Relaxed structures from a DFT study of one Ni atom on free-standing graphene with a trivacancy

They can include metastable forms and reference structures, such as a clean host or a free molecule. Learned potentials proposed many of the starting structures, and made any amorphous part.

A slab (C69Ni, net moment 2 μB), relaxed in r2SCAN+rVV10:
70
Lattice="14.7285 0 0 -7.3642 12.7552 0 0 0 14" pbc="T T F"
C 4.909 0.114 6.977
C 7.377 0.139 6.992
C 9.845 0.16 7.011
C 12.303 0.212 7.021
C 2.355 1.402 6.984
C -0.092 1.536 7.018
C 4.879 1.523 6.975
C 7.35 1.557 6.988
C 9.805 1.574 7.013
C 12.234 1.616 7.03
C 1.142 2.194 7.003
C 3.62 2.174 6.978
C -1.256 2.323 7.03
C 6.113 2.252 6.978
C 8.573 2.273 6.999
C 11.015 2.302 7.024
C 1.204 3.637 7.005
C 3.647 3.62 6.98
C -1.244 3.72 7.028
C 6.119 3.667 6.974
C 8.575 3.693 6.993
C 11.027 3.718 7.02
C -2.472 4.423 7.024
C 0.002 4.389 7.018
C 2.435 4.353 6.992
C 4.884 4.358 6.973
C 7.35 4.392 6.978
C 9.804 4.415 7.002
C -2.455 5.832 7.014
C 0.018 5.808 7.015
C 2.461 5.783 6.994
C 4.911 5.794 6.974
C 7.366 5.817 6.973
C 9.817 5.83 6.993
C -3.68 6.537 6.999
C -1.208 6.519 7.013
C 1.246 6.512 7.005
C 3.692 6.503 6.984
C 6.147 6.529 6.97
C 8.594 6.533 6.977
C -1.194 7.933 7.005
C 1.262 7.936 7.004
C 3.713 7.932 6.988
C -3.664 7.952 6.989
C 6.176 7.963 6.972
C 8.615 7.959 6.973
C -2.421 8.634 6.993
C 0.038 8.643 7.004
C 2.494 8.65 6.998
C -4.89 8.665 6.978
C 4.942 8.653 6.981
C 7.418 8.693 6.97
C -2.404 10.047 6.985
C -4.867 10.093 6.975
C 0.045 10.065 6.999
C 2.505 10.077 7.002
C 4.964 10.076 6.991
C 7.447 10.158 6.975
C -3.61 10.736 6.976
C -1.182 10.764 6.99
C 1.267 10.779 7.002
C 3.73 10.791 7.003
C 6.181 10.78 6.989
C -6.004 10.897 6.976
C -3.679 12.138 6.975
C -1.211 12.175 6.985
C 1.253 12.197 7.002
C 3.738 12.224 7.014
Ni 6.694 12.481 7.01
C -4.944 12.723 6.977

A slab (C69Ni, net moment 2 μB), relaxed in r2SCAN+rVV10:
70
Lattice="14.7285 0 0 -7.3642 12.7552 0 0 0 14" pbc="T T F"
C 4.9 0.114 7.008
C 7.368 0.139 7.01
C 9.836 0.16 7.001
C 12.294 0.212 6.988
C 2.346 1.404 6.985
C -0.101 1.536 6.977
C 4.869 1.523 6.992
C 7.341 1.557 6.993
C 9.796 1.574 6.987
C 12.225 1.616 6.978
C 1.133 2.195 6.979
C 3.612 2.175 6.983
C -1.265 2.323 6.974
C 6.104 2.252 6.985
C 8.564 2.273 6.983
C 11.006 2.302 6.977
C 1.195 3.638 6.98
C 3.638 3.621 6.977
C -1.253 3.72 6.977
C 6.11 3.667 6.974
C 8.566 3.693 6.973
C 11.018 3.718 6.974
C -2.481 4.424 6.979
C -0.008 4.389 6.983
C 2.425 4.353 6.981
C 4.874 4.359 6.973
C 7.34 4.392 6.97
C 9.795 4.415 6.973
C -2.464 5.832 6.991
C 0.008 5.808 6.996
C 2.452 5.783 6.988
C 4.902 5.794 6.975
C 7.357 5.817 6.97
C 9.808 5.83 6.978
C -3.689 6.537 6.991
C -1.218 6.52 7.003
C 1.237 6.512 7
C 3.682 6.504 6.985
C 6.137 6.529 6.973
C 8.584 6.533 6.976
C -1.204 7.933 7.019
C 1.252 7.936 7.014
C 3.703 7.932 6.995
C -3.674 7.952 7.004
C 6.166 7.963 6.98
C 8.605 7.958 6.984
C -2.43 8.634 7.02
C 0.029 8.643 7.025
C 2.484 8.65 7.01
C -4.899 8.664 6.998
C 4.932 8.652 6.99
C 7.408 8.691 6.982
C -2.414 10.048 7.026
C -4.878 10.093 7.004
C 0.035 10.065 7.03
C 2.496 10.077 7.015
C 4.955 10.076 6.996
C 7.436 10.156 6.988
C -3.62 10.736 7.016
C -1.192 10.765 7.029
C 1.257 10.78 7.023
C 3.72 10.791 7.005
C 6.172 10.78 6.991
C -6.015 10.894 6.994
C -3.688 12.138 7.008
C -1.22 12.175 7.019
C 1.244 12.198 7.014
C 3.729 12.224 7
Ni 6.686 12.481 6.985
C -4.952 12.726 6.995

A slab (C69), relaxed in r2SCAN+rVV10:
69
Lattice="14.7285 0 0 -7.3642 12.7552 0 0 0 14" pbc="T T F"
C 4.9 0.134 0.045
C 2.395 1.395 0.019
C 12.317 1.395 0.023
C 4.895 1.544 0.037
C 9.817 1.544 0.042
C -0.008 1.622 0.009
C 7.356 1.569 0.048
C -1.234 2.21 0.012
C 1.218 2.21 0.01
C 3.639 2.188 0.024
C 11.073 2.187 0.028
C 6.127 2.277 0.038
C 8.585 2.277 0.041
C 3.664 3.646 0.017
C 11.048 3.646 0.019
C -1.244 3.651 0.009
C 1.228 3.651 0.008
C 6.132 3.702 0.026
C 8.581 3.702 0.028
C -2.468 4.375 0.012
C -0.008 4.352 0.008
C 2.452 4.376 0.011
C 4.895 4.398 0.018
C 7.356 4.43 0.023
C 9.818 4.398 0.02
C -2.475 5.804 0.013
C -0.008 5.781 0.013
C 2.459 5.804 0.013
C 4.914 5.847 0.014
C 9.798 5.847 0.014
C 7.356 5.875 0.015
C -3.701 6.543 0.014
C -1.235 6.496 0.016
C 1.219 6.496 0.017
C 3.685 6.543 0.015
C 6.143 6.606 0.014
C 8.569 6.606 0.013
C -1.234 7.917 0.028
C 1.217 7.917 0.03
C -3.706 7.974 0.019
C 3.69 7.974 0.023
C 6.158 8.077 0.015
C 8.554 8.077 0.014
C -2.457 8.635 0.029
C -0.008 8.627 0.037
C 2.441 8.635 0.034
C -4.93 8.735 0.018
C 4.914 8.735 0.022
C 7.356 8.89 0.015
C -2.439 10.05 0.04
C 2.423 10.05 0.046
C -4.912 10.167 0.024
C 4.896 10.167 0.029
C 7.356 10.51 0.02
C -3.634 10.757 0.035
C 3.617 10.757 0.042
C -5.994 11.107 0.021
C 5.978 11.107 0.025
C -3.683 12.16 0.037
C 3.667 12.16 0.045
C -4.981 12.688 0.026
C 4.965 12.687 0.031
C 7.356 0.143 0.057
C 9.812 0.134 0.051
C -0.008 10.054 0.051
C -1.22 10.767 0.051
C 1.204 10.767 0.055
C -1.231 12.183 0.054
C 1.214 12.183 0.058
